Relaxed surfaces of AgPd2Al5O10H2 (R-3m)

Miller indices refer to the conventional cell with roughly a = 2.8 Å, c = 80.2 Å. A slab's termination, or an adsorbate's site, needn't be the most stable one. Unless it was free, the lattice is the bulk crystal's, which may come from another functional.

A (0001) slab (2 Ag, 10 Al, 4 H, 20 O and 4 Pd atoms), relaxed in r2SCAN with the first 26 atoms held:
40
Lattice="2.8471 0 0 0 4.9314 0 0 0 41.1479" pbc="T T F"
Pd 1.424 0.822 12.35
Pd 0 3.288 12.35
O 1.424 0.822 14.377
O 0 3.288 14.377
Al 0 0 15.332
Al 1.424 2.466 15.332
O 0 1.644 16.287
O 1.424 4.109 16.287
Pd 0 1.644 18.314
Pd 1.424 4.109 18.314
O 0 1.644 20.343
O 1.424 4.109 20.343
Al 1.424 0.822 21.294
Al 0 3.288 21.294
O 0 0 22.261
O 1.424 2.466 22.261
H 0 0 23.464
H 1.424 2.466 23.464
O 0 0 24.668
O 1.424 2.466 24.668
Al 0 1.644 25.634
Al 1.424 4.109 25.634
O 1.424 0.822 26.594
O 0 3.288 26.594
Ag 1.424 0.822 28.706
Ag 0 3.288 28.706
H 0 4.803 7.416
O 1.424 2.502 8.437
O 0 4.92 8.367
Al 0 1.712 9.309
Al 1.424 4.057 9.424
O 1.424 0.796 10.283
O 0 3.315 10.352
O 0 3.255 30.781
O 1.424 0.842 30.864
Al 1.424 2.513 31.722
Al 0 4.858 31.842
O 1.424 4.065 32.71
O 0 1.652 32.78
H 0 1.779 33.73

A (0001) slab (1 Ag, 5 Al, 2 H, 10 O and 2 Pd atoms), relaxed in r2SCAN with the first 12 atoms held:
20
Lattice="2.8471 0 0 -1.4236 2.4657 0 0 0 39.0355" pbc="T T F"
H 1.424 0.822 12.442
O 1.424 0.822 13.645
Al 0 0 14.612
O 0 1.644 15.563
Pd 0 1.644 17.592
O 0 1.644 19.619
Al 1.424 0.822 20.574
O 0 0 21.529
Pd 0 0 23.556
O 0 0 25.585
Al 0 1.644 26.536
O 1.424 0.822 27.502
Ag 0 0 7.111
O 0 0 9.335
Al 0 1.644 10.275
O 1.424 0.822 11.26
H 1.424 0.822 29.007
O 1.424 0.822 30.031
Al 0 0 31.119
O 0 1.644 31.905
